Relaxed crystal structures

SrCu9Zn4 (I4/mcm), relaxed in r2SCAN:
{"group": "I4/mcm", "cell": {"a": 8.234, "c": 11.766}, "sites": [["Sr", "4a", 0, 0, 0.25], ["Cu", "4d", 0, 0.5, 0], ["Cu", "16k", 0.0636, 0.2046, 0], ["Cu", "16l", 0.1139, 0.6139, 0.3217], ["Zn", "16l", 0.1809, 0.6809, 0.1196]]}

LaCu9Zn4 (I4/mcm), relaxed in r2SCAN:
{"group": "I4/mcm", "cell": {"a": 8.19, "c": 11.775}, "sites": [["La", "4a", 0, 0, 0.25], ["Cu", "4d", 0, 0.5, 0], ["Cu", "16k", 0.0633, 0.2041, 0], ["Cu", "16l", 0.1147, 0.6147, 0.3215], ["Zn", "16l", 0.1806, 0.6806, 0.1197]]}

BaCu9Zn4 (I4/mcm), relaxed in r2SCAN:
{"group": "I4/mcm", "cell": {"a": 8.284, "c": 11.943}, "sites": [["Ba", "4a", 0, 0, 0.25], ["Cu", "4d", 0, 0.5, 0], ["Cu", "16k", 0.0655, 0.2072, 0], ["Cu", "16l", 0.1118, 0.6118, 0.3221], ["Zn", "16l", 0.1806, 0.6806, 0.1178]]}

CaCu9Zn4 (I4/mcm), relaxed in r2SCAN:
{"group": "I4/mcm", "cell": {"a": 8.173, "c": 11.687}, "sites": [["Ca", "4a", 0, 0, 0.25], ["Cu", "4d", 0, 0.5, 0], ["Cu", "16k", 0.0632, 0.203, 0], ["Cu", "16l", 0.1152, 0.6152, 0.3215], ["Zn", "16l", 0.181, 0.681, 0.121]]}

BaCu9Au4 (I4/mcm), relaxed in r2SCAN:
{"group": "I4/mcm", "cell": {"a": 8.538, "c": 12.102}, "sites": [["Ba", "4a", 0, 0, 0.25], ["Cu", "4d", 0, 0.5, 0], ["Cu", "16k", 0.0584, 0.2079, 0], ["Cu", "16l", 0.1066, 0.6066, 0.3245], ["Au", "16l", 0.1863, 0.6863, 0.1239]]}

SrCu9Au4 (I4/mcm), relaxed in r2SCAN:
{"group": "I4/mcm", "cell": {"a": 8.48, "c": 12.003}, "sites": [["Sr", "4a", 0, 0, 0.25], ["Cu", "4d", 0, 0.5, 0], ["Cu", "16k", 0.0559, 0.2053, 0], ["Cu", "16l", 0.1067, 0.6067, 0.3249], ["Au", "16l", 0.1874, 0.6874, 0.1255]]}

SrCu8Au4Zn (I4/mcm), relaxed in r2SCAN:
{"group": "I4/mcm", "cell": {"a": 8.507, "c": 12.065}, "sites": [["Sr", "4a", 0, 0, 0.25], ["Zn", "4d", 0, 0.5, 0], ["Cu", "16k", 0.0565, 0.2033, 0], ["Cu", "16l", 0.1067, 0.6067, 0.3245], ["Au", "16l", 0.188, 0.688, 0.126]]}

SrPd4Cu5Zn4 (I4/mcm), relaxed in r2SCAN:
{"group": "I4/mcm", "cell": {"a": 8.474, "c": 11.856}, "sites": [["Sr", "4a", 0, 0, 0.25], ["Cu", "4d", 0, 0.5, 0], ["Cu", "16k", 0.0578, 0.2031, 0], ["Zn", "16l", 0.1166, 0.6166, 0.3257], ["Pd", "16l", 0.1813, 0.6813, 0.1219]]}

SrCu9Au4 (I4/mcm), relaxed in r2SCAN:
{"group": "I4/mcm", "cell": {"a": 8.724, "c": 11.566}, "sites": [["Sr", "4a", 0, 0, 0.25], ["Cu", "4d", 0, 0.5, 0], ["Au", "16k", 0.0608, 0.2103, 0], ["Cu", "16l", 0.1083, 0.6083, 0.3182], ["Cu", "16l", 0.1798, 0.6798, 0.124]]}

SrCu9Au4 (P-31m), relaxed in r2SCAN:
{"group": "P-31m", "cell": {"a": 4.586, "c": 12.258}, "sites": [["Sr", "1a", 0, 0, 0], ["Au", "4h", "1/3", "2/3", 0.1602], ["Cu", "6k", 0.3288, 0, 0.3386], ["Cu", "1b", 0, 0, 0.5], ["Cu", "2d", "1/3", "2/3", 0.5]]}
